Relaxed structures from a DFT study of Si on Ru's site at the coherent twin boundary on (10-11) in Ru (P63/mmc)

They can include metastable forms and reference structures, such as a clean host or a free molecule. Learned potentials proposed many of the starting structures, and made any amorphous part.

A guest at one site (Ru251Si), relaxed in r2SCAN:
252
Lattice="0 -9.7272 0 9.465 4.8636 0 0 0 37.0777" pbc="T T T"
Ru 0 -4.649 0.809
Ru 2.704 -4.649 0.809
Ru 5.408 -4.648 0.809
Ru 8.114 -4.647 0.809
Ru 1.352 0.218 0.81
Ru 4.056 0.217 0.809
Ru 6.761 0.216 0.809
Ru 0 -7.267 1.149
Ru 2.704 -7.267 1.149
Ru 6.762 -2.402 1.149
Ru 5.407 2.461 1.149
Ru 1.352 -2.402 1.15
Ru 4.056 -2.404 1.152
Ru 8.114 2.46 1.152
Ru 1.352 -5.775 2.858
Ru 4.055 -5.773 2.862
Ru 6.76 -5.772 2.858
Ru 0 -0.909 2.856
Ru 2.704 -0.909 2.856
Ru 5.409 -0.909 2.858
Ru 8.115 -0.91 2.862
Ru 1.352 -8.392 3.209
Ru 0 -3.531 3.203
Ru 2.704 -3.531 3.203
Ru 5.407 -3.529 3.203
Ru 8.113 -3.533 3.205
Ru 4.056 1.331 3.205
Ru 6.762 1.335 3.203
Ru 0.003 -6.91 4.93
Ru 2.701 -6.91 4.93
Ru 5.408 -6.91 4.924
Ru 1.352 -2.043 4.925
Ru 4.055 -2.039 4.922
Ru 6.761 -2.047 4.924
Ru 8.115 2.824 4.922
Ru 0 -9.525 5.248
Ru 6.761 -4.661 5.243
Ru 2.704 0.202 5.248
Ru 5.409 0.202 5.243
Ru 1.352 -4.656 5.253
Ru 4.044 -4.666 5.258
Ru 8.125 0.197 5.258
Ru 0.003 -3.168 6.949
Ru 2.701 -3.168 6.949
Ru 5.41 -3.175 6.945
Ru 8.111 -3.169 6.937
Ru 4.058 1.694 6.937
Ru 6.759 1.689 6.945
Ru 1.352 -8.036 6.999
Ru 5.41 -5.753 7.334
Ru 2.729 -5.744 7.321
Ru 4.06 -0.895 7.319
Ru 6.759 -0.89 7.334
Ru 9.441 -0.88 7.321
Ru 8.109 3.969 7.319
Ru 1.352 -0.87 7.351
Ru 0.035 -9.183 9.217
Si 1.352 -6.883 9.217
Ru 4.044 -6.944 9.217
Ru 1.352 -4.294 9.217
Ru 4.064 -4.32 9.217
Ru 6.76 -4.317 9.217
Ru 2.715 -2.072 9.217
Ru 5.413 -2.07 9.217
Ru 8.125 -2.08 9.217
Ru 2.67 0.545 9.217
Ru 5.409 0.546 9.217
Ru 8.105 0.544 9.217
Ru 6.756 2.794 9.217
Ru 9.455 2.792 9.217
Ru 5.41 -5.753 11.099
Ru 2.729 -5.744 11.112
Ru 1.352 -0.87 11.083
Ru 4.06 -0.895 11.114
Ru 6.759 -0.89 11.099
Ru 9.441 -0.88 11.112
Ru 8.109 3.969 11.114
Ru 1.352 -8.036 11.434
Ru 0.003 -3.168 11.485
Ru 2.701 -3.168 11.485
Ru 5.41 -3.175 11.488
Ru 8.111 -3.169 11.496
Ru 4.058 1.694 11.496
Ru 6.759 1.689 11.488
Ru 0 -9.525 13.185
Ru 1.352 -4.656 13.18
Ru 4.044 -4.666 13.175
Ru 6.761 -4.661 13.191
Ru 2.704 0.202 13.185
Ru 5.409 0.202 13.191
Ru 8.125 0.197 13.175
Ru 0.003 -6.91 13.503
Ru 2.701 -6.91 13.503
Ru 5.408 -6.91 13.51
Ru 1.352 -2.043 13.508
Ru 4.055 -2.039 13.512
Ru 6.761 -2.047 13.51
Ru 8.115 2.824 13.512
Ru 1.352 -8.392 15.224
Ru 0 -3.531 15.231
Ru 2.704 -3.531 15.231
Ru 5.407 -3.529 15.23
Ru 8.113 -3.533 15.228
Ru 4.056 1.331 15.228
Ru 6.762 1.335 15.23
Ru 1.352 -5.775 15.576
Ru 4.055 -5.773 15.572
Ru 6.76 -5.772 15.576
Ru 0 -0.909 15.577
Ru 2.704 -0.909 15.577
Ru 5.409 -0.909 15.576
Ru 8.115 -0.91 15.572
Ru 0 -7.267 17.284
Ru 2.704 -7.267 17.284
Ru 1.352 -2.402 17.283
Ru 4.056 -2.404 17.282
Ru 6.762 -2.402 17.284
Ru 5.407 2.461 17.284
Ru 8.114 2.46 17.282
Ru 0 -4.649 17.625
Ru 2.704 -4.649 17.625
Ru 5.408 -4.648 17.625
Ru 8.114 -4.647 17.624
Ru 1.352 0.218 17.624
Ru 4.056 0.217 17.624
Ru 6.761 0.216 17.625
Ru 1.352 -6.138 19.339
Ru 4.057 -6.138 19.338
Ru 6.761 -6.138 19.34
Ru 0.001 -1.275 19.34
Ru 2.704 -1.275 19.34
Ru 5.409 -1.274 19.34
Ru 8.112 -1.274 19.338
Ru -0.001 -8.383 19.681
Ru 1.352 -3.52 19.679
Ru 4.056 -3.519 19.679
Ru 6.761 -3.518 19.681
Ru 2.705 1.344 19.681
Ru 5.409 1.345 19.681
Ru 8.113 1.344 19.679
Ru 0 -5.013 21.389
Ru 2.704 -5.013 21.389
Ru 5.408 -5.014 21.388
Ru 8.113 -5.014 21.387
Ru 1.352 -0.15 21.388
Ru 4.057 -0.151 21.387
Ru 6.761 -0.15 21.388
Ru 1.352 -7.255 21.735
Ru 4.056 -7.256 21.734
Ru 0 -2.392 21.735
Ru 2.704 -2.392 21.735
Ru 5.408 -2.393 21.735
Ru 8.113 -2.393 21.734
Ru 6.761 2.471 21.735
Ru 0 -8.742 23.457
Ru 1.352 -3.879 23.456
Ru 4.056 -3.878 23.457
Ru 6.761 -3.878 23.457
Ru 2.704 0.985 23.457
Ru 5.408 0.985 23.457
Ru 8.113 0.985 23.457
Ru 0 -6.125 23.777
Ru 2.704 -6.125 23.777
Ru 5.409 -6.125 23.777
Ru 1.352 -1.261 23.777
Ru 4.056 -1.261 23.777
Ru 6.761 -1.261 23.777
Ru 8.113 3.603 23.777
Ru 1.352 -7.615 25.477
Ru 4.056 -7.615 25.477
Ru 0 -2.751 25.478
Ru 2.704 -2.751 25.478
Ru 5.409 -2.751 25.477
Ru 8.113 -2.751 25.477
Ru 6.761 2.112 25.477
Ru 1.352 -5.037 25.868
Ru 4.056 -5.037 25.868
Ru 6.761 -5.037 25.868
Ru 0 -0.173 25.868
Ru 2.704 -0.173 25.868
Ru 5.409 -0.173 25.868
Ru 8.113 -0.173 25.868
Ru 1.352 -8.706 27.756
Ru 0 -6.466 27.756
Ru 2.704 -6.466 27.756
Ru 5.409 -6.466 27.756
Ru 0 -3.843 27.756
Ru 2.704 -3.843 27.756
Ru 5.409 -3.842 27.756
Ru 8.113 -3.842 27.756
Ru 1.352 -1.603 27.756
Ru 4.056 -1.602 27.756
Ru 6.761 -1.602 27.756
Ru 4.057 1.021 27.756
Ru 6.761 1.021 27.756
Ru 8.113 3.262 27.756
Ru 1.352 -5.037 29.643
Ru 4.056 -5.037 29.643
Ru 6.761 -5.037 29.643
Ru 0 -0.173 29.643
Ru 2.704 -0.173 29.643
Ru 5.409 -0.173 29.643
Ru 8.113 -0.173 29.643
Ru 1.352 -7.615 30.034
Ru 4.056 -7.615 30.034
Ru 0 -2.751 30.033
Ru 2.704 -2.751 30.033
Ru 5.409 -2.751 30.034
Ru 8.113 -2.751 30.034
Ru 6.761 2.112 30.034
Ru 0 -6.125 31.734
Ru 2.704 -6.125 31.734
Ru 5.409 -6.125 31.734
Ru 1.352 -1.261 31.734
Ru 4.056 -1.261 31.734
Ru 6.761 -1.261 31.734
Ru 8.113 3.603 31.734
Ru 0 -8.742 32.054
Ru 1.352 -3.879 32.055
Ru 4.056 -3.878 32.054
Ru 6.761 -3.878 32.054
Ru 2.704 0.985 32.054
Ru 5.408 0.985 32.054
Ru 8.113 0.985 32.054
Ru 1.352 -7.255 33.776
Ru 4.056 -7.256 33.777
Ru 0 -2.392 33.776
Ru 2.704 -2.392 33.776
Ru 5.408 -2.393 33.776
Ru 8.113 -2.393 33.777
Ru 6.761 2.471 33.776
Ru 0 -5.013 34.122
Ru 2.704 -5.013 34.122
Ru 5.408 -5.014 34.123
Ru 8.113 -5.014 34.124
Ru 1.352 -0.15 34.123
Ru 4.057 -0.151 34.124
Ru 6.761 -0.15 34.123
Ru -0.001 -8.383 35.83
Ru 1.352 -3.52 35.832
Ru 4.056 -3.519 35.832
Ru 6.761 -3.518 35.83
Ru 2.705 1.344 35.83
Ru 5.409 1.345 35.83
Ru 8.113 1.344 35.832
Ru 1.352 -6.138 36.172
Ru 4.057 -6.138 36.174
Ru 6.761 -6.138 36.171
Ru 0.001 -1.275 36.171
Ru 2.704 -1.275 36.171
Ru 5.409 -1.274 36.171
Ru 8.112 -1.274 36.174

A guest at one site (Ru251Si), relaxed in r2SCAN:
252
Lattice="0 -9.7272 0 9.465 4.8636 0 0 0 37.0777" pbc="T T T"
Ru 0 -4.648 0.802
Ru 2.704 -4.647 0.804
Ru 5.409 -4.648 0.802
Ru 8.112 -4.647 0.801
Ru 1.352 0.217 0.8
Ru 4.056 0.217 0.8
Ru 6.761 0.217 0.801
Ru 0 -7.266 1.142
Ru 2.704 -7.264 1.144
Ru 1.352 -2.403 1.142
Ru 4.056 -2.403 1.142
Ru 6.761 -2.403 1.143
Ru 5.409 2.462 1.142
Ru 8.112 2.46 1.143
Ru 1.349 -5.773 2.846
Ru 4.059 -5.773 2.846
Ru 5.41 -0.911 2.848
Ru 9.464 3.953 2.848
Ru 6.761 -5.772 2.851
Ru 2.704 -0.902 2.851
Ru 8.113 -0.909 2.851
Ru 1.35 -8.396 3.191
Ru 0 -3.532 3.194
Ru 2.704 -3.522 3.203
Ru 5.409 -3.532 3.194
Ru 8.113 -3.529 3.198
Ru 4.058 1.331 3.191
Ru 6.76 1.334 3.198
Ru 0.005 -6.913 4.929
Ru 2.704 -6.898 4.911
Ru 5.403 -6.913 4.929
Ru 1.347 -2.044 4.914
Ru 4.062 -2.044 4.914
Ru 6.759 -2.046 4.916
Ru 8.114 2.817 4.916
Ru 1.353 -4.658 5.236
Ru 4.055 -4.658 5.236
Ru 6.76 -4.663 5.241
Ru 9.458 -4.664 5.23
Ru 2.704 0.201 5.228
Ru 5.415 0.2 5.23
Ru 8.114 0.2 5.241
Ru 1.351 -8.026 6.907
Ru 0.002 -3.178 6.941
Ru 2.704 -3.156 6.938
Ru 5.407 -3.178 6.941
Ru 8.116 -3.171 6.942
Ru 4.058 1.701 6.907
Ru 6.758 1.693 6.942
Ru 0.004 -5.747 7.34
Ru 2.704 -5.746 7.321
Ru 5.405 -5.747 7.34
Ru 1.359 -0.892 7.312
Ru 4.05 -0.892 7.312
Ru 6.758 -0.884 7.33
Ru 8.115 3.98 7.33
Ru 0.003 -9.19 9.217
Ru 1.387 -6.965 9.217
Ru 4.021 -6.965 9.217
Ru 1.345 -4.316 9.217
Ru 4.064 -4.316 9.217
Ru 6.775 -4.318 9.217
Ru 0.002 -2.076 9.217
Ru 2.704 -2.075 9.217
Ru 5.406 -2.076 9.217
Ru 8.117 -2.077 9.217
Si 2.704 0.537 9.217
Ru 5.405 0.538 9.217
Ru 8.098 0.546 9.217
Ru 6.757 2.786 9.217
Ru 0.004 -5.747 11.094
Ru 2.704 -5.746 11.112
Ru 5.405 -5.747 11.094
Ru 1.359 -0.892 11.122
Ru 4.05 -0.892 11.122
Ru 6.758 -0.884 11.104
Ru 8.115 3.98 11.104
Ru 1.351 -8.026 11.526
Ru 0.002 -3.178 11.493
Ru 2.704 -3.156 11.496
Ru 5.407 -3.178 11.493
Ru 8.116 -3.171 11.492
Ru 4.058 1.701 11.526
Ru 6.758 1.693 11.492
Ru 1.353 -4.658 13.197
Ru 4.055 -4.658 13.197
Ru 6.76 -4.663 13.193
Ru 9.458 -4.664 13.203
Ru 2.704 0.201 13.205
Ru 5.415 0.2 13.203
Ru 8.114 0.2 13.193
Ru 0.005 -6.913 13.505
Ru 2.704 -6.898 13.522
Ru 5.403 -6.913 13.505
Ru 1.347 -2.044 13.519
Ru 4.062 -2.044 13.519
Ru 6.759 -2.046 13.517
Ru 8.114 2.817 13.517
Ru 1.35 -8.396 15.242
Ru 0 -3.532 15.24
Ru 2.704 -3.522 15.23
Ru 5.409 -3.532 15.24
Ru 8.113 -3.529 15.235
Ru 4.058 1.331 15.242
Ru 6.76 1.334 15.235
Ru 1.349 -5.773 15.588
Ru 4.059 -5.773 15.588
Ru 6.761 -5.772 15.583
Ru 2.704 -0.902 15.582
Ru 5.41 -0.911 15.585
Ru 8.113 -0.909 15.583
Ru 9.464 3.953 15.585
Ru 0 -7.266 17.292
Ru 2.704 -7.264 17.29
Ru 1.352 -2.403 17.291
Ru 4.056 -2.403 17.291
Ru 6.761 -2.403 17.291
Ru 5.409 2.462 17.292
Ru 8.112 2.46 17.291
Ru 0 -4.648 17.631
Ru 2.704 -4.647 17.629
Ru 5.409 -4.648 17.631
Ru 8.112 -4.647 17.633
Ru 1.352 0.217 17.633
Ru 4.056 0.217 17.633
Ru 6.761 0.217 17.633
Ru 1.352 -6.138 19.345
Ru 4.057 -6.138 19.345
Ru 6.761 -6.137 19.345
Ru 0 -1.274 19.346
Ru 2.704 -1.273 19.345
Ru 5.408 -1.274 19.346
Ru 8.113 -1.273 19.345
Ru -0.001 -8.382 19.685
Ru 1.352 -3.519 19.686
Ru 4.056 -3.519 19.686
Ru 6.761 -3.518 19.687
Ru 2.704 1.345 19.686
Ru 5.409 1.345 19.685
Ru 8.113 1.345 19.687
Ru 0 -5.014 21.393
Ru 2.704 -5.012 21.393
Ru 5.408 -5.014 21.393
Ru 8.113 -5.013 21.393
Ru 1.351 -0.15 21.393
Ru 4.057 -0.15 21.393
Ru 6.76 -0.149 21.393
Ru 1.353 -7.255 21.74
Ru 4.055 -7.255 21.74
Ru 0 -2.392 21.739
Ru 2.704 -2.392 21.739
Ru 5.409 -2.392 21.739
Ru 8.113 -2.392 21.739
Ru 6.761 2.472 21.739
Ru 0 -8.741 23.46
Ru 1.352 -3.878 23.46
Ru 4.056 -3.878 23.46
Ru 6.761 -3.877 23.46
Ru 2.704 0.987 23.46
Ru 5.408 0.986 23.46
Ru 8.113 0.986 23.46
Ru 0 -6.124 23.78
Ru 2.704 -6.124 23.78
Ru 5.409 -6.124 23.78
Ru 1.352 -1.26 23.781
Ru 4.056 -1.26 23.781
Ru 6.761 -1.26 23.78
Ru 8.113 3.603 23.78
Ru 1.352 -7.614 25.479
Ru 4.057 -7.614 25.479
Ru 0 -2.75 25.479
Ru 5.408 -2.75 25.479
Ru 8.113 -2.75 25.479
Ru 2.704 -2.75 25.48
Ru 6.761 2.114 25.479
Ru 1.352 -5.035 25.869
Ru 4.057 -5.035 25.869
Ru 6.761 -5.036 25.87
Ru 0 -0.172 25.869
Ru 2.704 -0.172 25.87
Ru 5.409 -0.172 25.869
Ru 8.113 -0.172 25.87
Ru 1.352 -8.705 27.756
Ru 0 -6.465 27.756
Ru 2.704 -6.465 27.756
Ru 5.408 -6.465 27.756
Ru 0 -3.841 27.756
Ru 2.704 -3.842 27.756
Ru 5.409 -3.841 27.756
Ru 8.113 -3.842 27.756
Ru 1.353 -1.601 27.756
Ru 4.056 -1.601 27.756
Ru 6.761 -1.602 27.756
Ru 4.057 1.022 27.756
Ru 6.76 1.022 27.756
Ru 8.112 3.262 27.756
Ru 1.352 -5.035 29.642
Ru 4.057 -5.035 29.642
Ru 6.761 -5.036 29.641
Ru 0 -0.172 29.642
Ru 2.704 -0.172 29.642
Ru 5.409 -0.172 29.642
Ru 8.113 -0.172 29.641
Ru 1.352 -7.614 30.032
Ru 4.057 -7.614 30.032
Ru 0 -2.75 30.032
Ru 5.408 -2.75 30.032
Ru 8.113 -2.75 30.032
Ru 2.704 -2.75 30.032
Ru 6.761 2.114 30.032
Ru 0 -6.124 31.731
Ru 2.704 -6.124 31.731
Ru 5.409 -6.124 31.731
Ru 1.352 -1.26 31.731
Ru 4.056 -1.26 31.731
Ru 6.761 -1.26 31.731
Ru 8.113 3.603 31.731
Ru 0 -8.741 32.051
Ru 1.352 -3.878 32.052
Ru 4.056 -3.878 32.052
Ru 6.761 -3.877 32.051
Ru 2.704 0.987 32.051
Ru 5.408 0.986 32.051
Ru 8.113 0.986 32.051
Ru 1.353 -7.255 33.771
Ru 4.055 -7.255 33.771
Ru 0 -2.392 33.772
Ru 2.704 -2.392 33.772
Ru 5.409 -2.392 33.772
Ru 8.113 -2.392 33.772
Ru 6.761 2.472 33.772
Ru 0 -5.014 34.118
Ru 2.704 -5.012 34.118
Ru 5.408 -5.014 34.118
Ru 8.113 -5.013 34.118
Ru 1.351 -0.15 34.118
Ru 4.057 -0.15 34.118
Ru 6.76 -0.149 34.118
Ru -0.001 -8.382 35.826
Ru 1.352 -3.519 35.825
Ru 4.056 -3.519 35.825
Ru 6.761 -3.518 35.824
Ru 2.704 1.345 35.825
Ru 5.409 1.345 35.826
Ru 8.113 1.345 35.824
Ru 1.352 -6.138 36.166
Ru 4.057 -6.138 36.166
Ru 6.761 -6.137 36.166
Ru 0 -1.274 36.165
Ru 2.704 -1.273 36.166
Ru 5.408 -1.274 36.165
Ru 8.113 -1.273 36.166

A guest at one site (Ru251Si), relaxed in r2SCAN:
252
Lattice="0 -9.7272 0 9.465 4.8636 0 0 0 37.0777" pbc="T T T"
Ru 0.001 -4.653 0.81
Ru 2.704 -4.654 0.808
Ru 5.408 -4.653 0.81
Ru 8.113 -4.653 0.808
Ru 1.352 0.21 0.806
Ru 4.056 0.21 0.806
Ru 6.761 0.211 0.808
Ru -0.001 -7.272 1.149
Ru 1.353 -2.412 1.148
Ru 4.056 -2.412 1.148
Ru 6.758 -2.407 1.15
Ru 5.409 2.455 1.149
Ru 8.116 2.456 1.15
Ru 2.704 -7.269 1.152
Ru 1.353 -5.781 2.855
Ru 4.056 -5.781 2.855
Ru 6.761 -5.776 2.852
Ru 0.003 -0.91 2.861
Ru 2.704 -0.912 2.857
Ru 5.406 -0.91 2.861
Ru 8.112 -0.912 2.852
Ru 1.351 -8.402 3.202
Ru 0.009 -3.542 3.211
Ru 2.704 -3.527 3.209
Ru 5.399 -3.542 3.211
Ru 8.116 -3.533 3.2
Ru 4.058 1.325 3.202
Ru 6.758 1.33 3.2
Ru 2.704 -6.922 4.945
Ru 5.412 -6.913 4.924
Ru 1.356 -2.05 4.925
Ru 4.053 -2.05 4.925
Ru 6.763 -2.048 4.919
Ru 9.461 -2.05 4.924
Ru 8.11 2.816 4.919
Ru 1.336 -4.668 5.25
Ru 4.072 -4.668 5.25
Ru 6.761 -4.664 5.239
Ru 9.462 -4.668 5.24
Ru 2.704 0.206 5.249
Ru 5.411 0.196 5.24
Ru 8.113 0.199 5.239
Ru 1.352 -8.048 6.926
Ru 5.42 -3.163 6.936
Ru 8.112 -3.168 6.942
Ru 4.057 1.679 6.926
Ru 6.762 1.695 6.942
Ru 9.453 1.7 6.936
Ru 2.704 -3.181 6.982
Si 2.704 -5.689 7.301
Ru 5.413 -5.734 7.323
Ru 1.349 -0.886 7.333
Ru 4.06 -0.886 7.333
Ru 6.777 -0.879 7.33
Ru 9.46 -0.871 7.323
Ru 8.097 3.985 7.33
Ru 0.007 -9.174 9.212
Ru 1.394 -6.921 9.186
Ru 4.015 -6.921 9.186
Ru 6.759 -4.318 9.221
Ru 2.704 -2.066 9.224
Ru 5.421 -2.063 9.213
Ru 8.117 -2.078 9.216
Ru 2.704 0.546 9.234
Ru 8.114 0.545 9.221
Ru 5.402 0.553 9.212
Ru 6.757 2.786 9.216
Ru 9.453 2.801 9.213
Ru 1.355 -4.285 9.255
Ru 4.053 -4.285 9.255
Ru 0.004 -5.759 11.096
Ru 5.404 -5.759 11.096
Ru 2.704 -5.727 11.097
Ru 1.347 -0.882 11.104
Ru 4.062 -0.882 11.104
Ru 6.758 -0.885 11.105
Ru 8.115 3.979 11.105
Ru 1.351 -8.03 11.475
Ru 0.005 -3.18 11.477
Ru 2.704 -3.16 11.495
Ru 5.404 -3.18 11.477
Ru 8.114 -3.168 11.491
Ru 4.058 1.698 11.475
Ru 6.76 1.696 11.491
Ru 0 -9.522 13.19
Ru 1.351 -4.659 13.195
Ru 4.057 -4.659 13.195
Ru 6.758 -4.658 13.187
Ru 2.704 0.221 13.178
Ru 5.409 0.205 13.19
Ru 8.116 0.206 13.187
Ru 0 -6.906 13.509
Ru 2.704 -6.901 13.506
Ru 5.408 -6.906 13.509
Ru 1.351 -2.038 13.514
Ru 4.058 -2.038 13.514
Ru 6.759 -2.04 13.511
Ru 8.114 2.823 13.511
Ru 1.352 -8.389 15.23
Ru 0.001 -3.527 15.232
Ru 2.704 -3.527 15.231
Ru 5.407 -3.527 15.232
Ru 8.111 -3.528 15.231
Ru 4.057 1.339 15.23
Ru 6.762 1.336 15.231
Ru 1.353 -5.77 15.579
Ru 4.056 -5.77 15.579
Ru 6.76 -5.769 15.577
Ru 0.001 -0.904 15.576
Ru 2.704 -0.905 15.573
Ru 5.408 -0.904 15.576
Ru 8.114 -0.906 15.577
Ru 0 -7.265 17.285
Ru 2.704 -7.264 17.285
Ru 1.352 -2.401 17.285
Ru 4.057 -2.401 17.285
Ru 6.761 -2.4 17.285
Ru 5.408 2.462 17.285
Ru 8.113 2.463 17.285
Ru -0.001 -4.645 17.626
Ru 2.704 -4.645 17.627
Ru 5.409 -4.645 17.626
Ru 8.112 -4.646 17.627
Ru 1.353 0.218 17.626
Ru 4.056 0.218 17.626
Ru 6.761 0.218 17.627
Ru 1.352 -6.136 19.341
Ru 4.057 -6.136 19.341
Ru 6.761 -6.136 19.341
Ru 0 -1.273 19.34
Ru 2.704 -1.272 19.341
Ru 5.408 -1.273 19.34
Ru 8.113 -1.272 19.341
Ru 0 -8.381 19.681
Ru 1.353 -3.517 19.682
Ru 4.056 -3.517 19.682
Ru 6.761 -3.517 19.682
Ru 2.704 1.346 19.681
Ru 5.409 1.346 19.681
Ru 8.113 1.347 19.682
Ru 0 -5.012 21.389
Ru 2.704 -5.012 21.39
Ru 5.408 -5.012 21.389
Ru 8.113 -5.012 21.389
Ru 1.352 -0.149 21.389
Ru 4.057 -0.149 21.389
Ru 6.761 -0.149 21.389
Ru 1.352 -7.255 21.736
Ru 4.056 -7.255 21.736
Ru 0 -2.391 21.736
Ru 2.704 -2.391 21.735
Ru 5.409 -2.391 21.736
Ru 8.113 -2.391 21.736
Ru 6.76 2.473 21.736
Ru 0 -8.741 23.457
Ru 1.352 -3.877 23.457
Ru 4.056 -3.877 23.457
Ru 6.761 -3.877 23.458
Ru 2.704 0.986 23.458
Ru 5.408 0.986 23.457
Ru 8.113 0.986 23.458
Ru 0 -6.124 23.778
Ru 2.704 -6.124 23.778
Ru 5.409 -6.124 23.778
Ru 1.352 -1.26 23.778
Ru 4.056 -1.26 23.778
Ru 6.761 -1.26 23.778
Ru 8.113 3.603 23.778
Ru 1.352 -7.614 25.478
Ru 4.056 -7.614 25.478
Ru 0 -2.751 25.478
Ru 2.704 -2.751 25.478
Ru 5.409 -2.751 25.478
Ru 8.113 -2.751 25.478
Ru 6.761 2.113 25.478
Ru 1.352 -5.036 25.868
Ru 4.056 -5.036 25.868
Ru 6.76 -5.036 25.869
Ru 0 -0.173 25.869
Ru 2.704 -0.173 25.869
Ru 5.409 -0.173 25.869
Ru 8.113 -0.173 25.869
Ru 1.352 -8.707 27.756
Ru 0 -6.467 27.755
Ru 2.704 -6.467 27.756
Ru 5.408 -6.467 27.755
Ru 0 -3.843 27.756
Ru 2.704 -3.843 27.756
Ru 5.408 -3.843 27.756
Ru 8.113 -3.843 27.756
Ru 1.352 -1.603 27.755
Ru 4.057 -1.603 27.755
Ru 6.761 -1.603 27.756
Ru 4.057 1.02 27.756
Ru 6.761 1.021 27.756
Ru 8.113 3.261 27.756
Ru 1.352 -5.038 29.643
Ru 4.056 -5.038 29.643
Ru 6.76 -5.038 29.643
Ru 0 -0.174 29.643
Ru 2.704 -0.175 29.643
Ru 5.409 -0.174 29.643
Ru 8.113 -0.175 29.643
Ru 1.352 -7.616 30.034
Ru 4.056 -7.616 30.034
Ru 0 -2.753 30.034
Ru 2.704 -2.754 30.035
Ru 5.408 -2.753 30.034
Ru 8.113 -2.753 30.034
Ru 6.761 2.111 30.034
Ru 0 -6.127 31.735
Ru 2.704 -6.127 31.734
Ru 5.409 -6.127 31.735
Ru 1.352 -1.263 31.733
Ru 4.056 -1.263 31.733
Ru 6.761 -1.264 31.734
Ru 8.113 3.6 31.734
Ru 0 -8.744 32.054
Ru 1.353 -3.88 32.054
Ru 4.056 -3.88 32.054
Ru 6.761 -3.881 32.054
Ru 2.704 0.983 32.053
Ru 5.409 0.983 32.054
Ru 8.113 0.983 32.054
Ru 1.352 -7.26 33.775
Ru 4.056 -7.26 33.775
Ru 0 -2.396 33.777
Ru 2.704 -2.396 33.776
Ru 5.409 -2.396 33.777
Ru 8.113 -2.395 33.775
Ru 6.761 2.468 33.775
Ru -0.001 -5.017 34.124
Ru 2.704 -5.017 34.122
Ru 5.409 -5.017 34.124
Ru 8.113 -5.017 34.122
Ru 1.352 -0.154 34.122
Ru 4.056 -0.154 34.122
Ru 6.761 -0.153 34.122
Ru 0 -8.386 35.831
Ru 1.352 -3.524 35.83
Ru 4.057 -3.524 35.83
Ru 6.761 -3.523 35.831
Ru 2.704 1.34 35.831
Ru 5.408 1.341 35.831
Ru 8.113 1.34 35.831
Ru 1.352 -6.143 36.171
Ru 4.056 -6.143 36.171
Ru 6.76 -6.142 36.171
Ru 0.001 -1.279 36.173
Ru 2.704 -1.28 36.171
Ru 5.408 -1.279 36.173
Ru 8.113 -1.278 36.171
